Relaxed point defects in Sr3Ti2O7 (I4/mmm)

Each is one defect in a periodic cell, named by the atoms that it adds and removes. Nearby atoms may have rearranged, and its site needn't be the most stable one. Unless it was free, the lattice is the bulk crystal's, which may come from another functional.

K in place of one Sr atom (KO63Sr26Ti18, charge -1), loosely relaxed in r2SCAN:
108
Lattice="11.7077 0 0 0 11.7077 0 5.8539 5.8539 10.171" pbc="T T T"
Sr 3.898 3.893 0.006
Sr 7.815 3.891 0.004
Sr 11.709 3.893 0.008
O 5.855 5.853 0.033
Sr 0.002 7.806 0.005
Sr 3.897 7.809 0.004
Sr 7.812 7.807 0.002
Sr 3.898 11.705 0.01
Sr 7.812 11.703 0.009
Sr 11.71 11.708 0.036
O 3.911 1.956 1.927
O 7.798 1.96 1.927
O 11.708 1.994 1.929
O 1.959 3.908 1.924
O 9.747 3.911 1.929
O 1.957 7.794 1.927
O 9.749 7.797 1.923
O 3.911 9.745 1.925
O 7.796 9.745 1.926
O 11.709 9.709 1.928
O 1.994 11.706 1.929
O 9.711 11.708 1.928
Ti 1.943 1.941 2.011
Ti 5.854 1.944 1.984
Ti 9.765 1.934 2.012
O 5.854 3.896 1.952
Ti 5.854 5.848 1.982
Ti 9.757 5.846 1.982
Ti 1.952 5.851 1.982
O 3.899 5.852 1.954
O 7.808 5.851 1.954
O 11.708 5.851 1.964
O 5.854 7.806 1.957
Ti 1.943 9.763 2.01
Ti 5.852 9.751 1.982
Ti 9.764 9.757 2.007
O 5.853 11.705 1.963
Sr 3.905 3.904 3.738
Sr 7.799 3.903 3.742
Sr 11.714 3.898 3.739
Sr 3.901 7.802 3.739
Sr 7.811 7.796 3.741
Sr 11.706 7.802 3.742
Sr 3.906 11.701 3.736
Sr 7.805 11.702 3.736
K 11.703 11.702 3.794
O 9.77 5.849 3.942
O 5.853 5.854 3.947
O 13.648 5.85 3.942
O 9.671 9.671 3.922
O 13.744 9.673 3.922
O 5.857 9.763 3.943
O 5.854 13.648 3.943
O 9.673 13.747 3.922
O 13.746 13.739 3.923
O 3.913 3.906 6.221
O 7.803 3.907 6.222
O 11.709 3.874 6.218
O 3.912 7.797 6.22
O 7.801 7.799 6.221
O 11.712 7.835 6.22
O 3.87 11.712 6.218
O 7.841 11.705 6.217
O 11.711 11.71 6.327
Sr 5.859 5.855 6.429
Sr 9.749 5.857 6.424
Sr 13.673 5.854 6.423
Sr 5.855 9.747 6.427
Sr 9.769 9.759 6.411
Sr 13.656 9.757 6.413
Sr 9.769 13.65 6.417
Sr 5.86 13.666 6.425
Sr 13.65 13.654 6.417
O 7.811 5.853 8.216
O 11.712 5.855 8.183
O 15.614 5.854 8.215
O 5.857 7.807 8.214
Ti 7.807 7.804 8.195
O 9.76 7.807 8.2
Ti 11.711 7.806 8.189
O 13.662 7.807 8.2
Ti 15.616 7.804 8.195
O 7.811 9.757 8.199
O 15.612 9.757 8.198
O 5.857 11.709 8.183
Ti 7.812 11.709 8.188
Ti 11.711 11.705 8.2
O 13.669 11.708 8.248
Ti 15.612 11.707 8.188
O 7.811 13.659 8.199
O 15.613 13.659 8.202
O 5.856 15.61 8.217
Ti 7.807 15.612 8.193
O 9.76 15.612 8.2
Ti 11.711 15.604 8.187
O 13.662 15.612 8.201
Ti 15.615 15.613 8.19
O 11.712 9.751 8.25
O 9.752 11.707 8.25
O 11.711 13.667 8.251
O 7.814 7.81 10.152
O 11.71 7.78 10.161
O 15.606 7.811 10.151
O 7.781 11.706 10.16
O 15.635 11.707 10.161
O 7.811 15.603 10.154
O 11.71 15.635 10.161
O 15.607 15.605 10.156

K in place of one Sr atom (KO63Sr26Ti18, charge +1), loosely relaxed in r2SCAN:
108
Lattice="11.7077 0 0 0 11.7077 0 5.8539 5.8539 10.171" pbc="T T T"
Sr 3.893 3.821 0.043
Sr 11.709 3.849 0.017
Sr 3.892 7.882 0.04
Sr 7.852 7.886 0.049
Sr 11.706 7.855 0.015
Sr 3.906 11.706 0.03
Sr 7.82 11.704 0.029
Sr 7.853 3.817 0.051
Sr 11.716 11.707 0.08
O 11.735 5.855 1.76
O 3.915 1.956 1.937
O 7.809 1.956 1.929
O 1.966 3.911 1.906
O 5.866 3.913 1.938
O 9.769 3.913 1.898
Ti 1.991 5.853 1.938
Ti 9.764 5.851 1.936
O 1.967 7.797 1.906
O 5.865 7.794 1.937
O 9.768 7.797 1.897
O 3.914 9.747 1.936
O 7.808 9.747 1.928
Ti 1.944 1.932 2.047
Ti 5.864 1.948 1.999
Ti 9.781 1.935 2.046
O 11.717 1.975 1.973
O 3.937 5.852 1.999
O 7.805 5.853 1.975
O 11.716 9.728 1.973
Ti 1.942 9.774 2.048
Ti 5.863 9.753 1.996
Ti 9.779 9.768 2.047
O 1.987 11.708 1.966
O 5.863 11.707 1.969
O 9.735 11.708 1.984
Ti 5.867 5.851 2.067
Sr 3.903 3.901 3.738
Sr 7.82 3.906 3.738
Sr 11.721 3.939 3.723
Sr 3.905 7.801 3.739
Sr 7.817 7.796 3.74
Sr 11.72 7.763 3.724
Sr 3.923 11.704 3.755
Sr 7.806 11.704 3.765
O 9.835 5.855 3.884
O 13.609 5.853 3.882
O 9.672 9.636 3.93
O 5.862 9.731 3.929
O 5.861 13.683 3.932
O 9.674 13.775 3.93
O 5.876 5.85 3.955
O 13.745 9.669 3.951
K 11.688 11.7 3.971
O 13.743 13.741 3.951
O 3.888 3.909 6.225
O 11.717 3.901 6.22
O 7.813 3.955 6.231
O 7.815 7.748 6.231
O 3.888 7.795 6.226
O 11.718 7.807 6.221
O 4.069 11.708 6.227
O 7.637 11.705 6.231
Sr 5.876 5.854 6.437
Sr 9.761 5.852 6.42
Sr 13.665 5.853 6.418
Sr 9.674 9.54 6.386
Sr 13.729 9.607 6.423
Sr 5.842 9.715 6.41
Sr 5.842 13.696 6.414
Sr 13.728 13.806 6.423
Sr 9.673 13.876 6.386
O 10.785 11.709 6.515
O 9.914 11.708 7.759
O 13.63 11.708 7.882
Ti 7.703 11.706 8.142
O 7.795 5.851 8.246
O 11.725 5.853 8.204
O 15.651 5.851 8.211
O 5.863 7.827 8.214
Ti 7.793 7.784 8.236
O 9.766 7.779 8.232
Ti 11.718 7.789 8.21
O 13.676 7.781 8.227
Ti 15.631 7.78 8.225
O 7.85 9.758 8.192
O 11.753 9.77 8.193
O 15.6 9.759 8.208
Ti 15.607 11.707 8.163
O 7.85 13.65 8.192
O 11.752 13.646 8.191
O 15.598 13.653 8.209
O 5.862 15.587 8.213
Ti 7.791 15.629 8.236
O 9.764 15.635 8.232
Ti 11.717 15.621 8.206
O 13.676 15.635 8.225
Ti 15.63 15.632 8.225
Ti 11.835 11.706 8.342
O 5.863 11.705 8.354
O 8.112 11.705 10.059
O 11.7 11.709 10.136
O 15.433 11.707 10.102
O 7.797 7.8 10.169
O 11.719 7.803 10.16
O 15.636 7.79 10.165
O 7.796 15.61 10.17
O 11.718 15.61 10.158
O 15.636 15.625 10.164
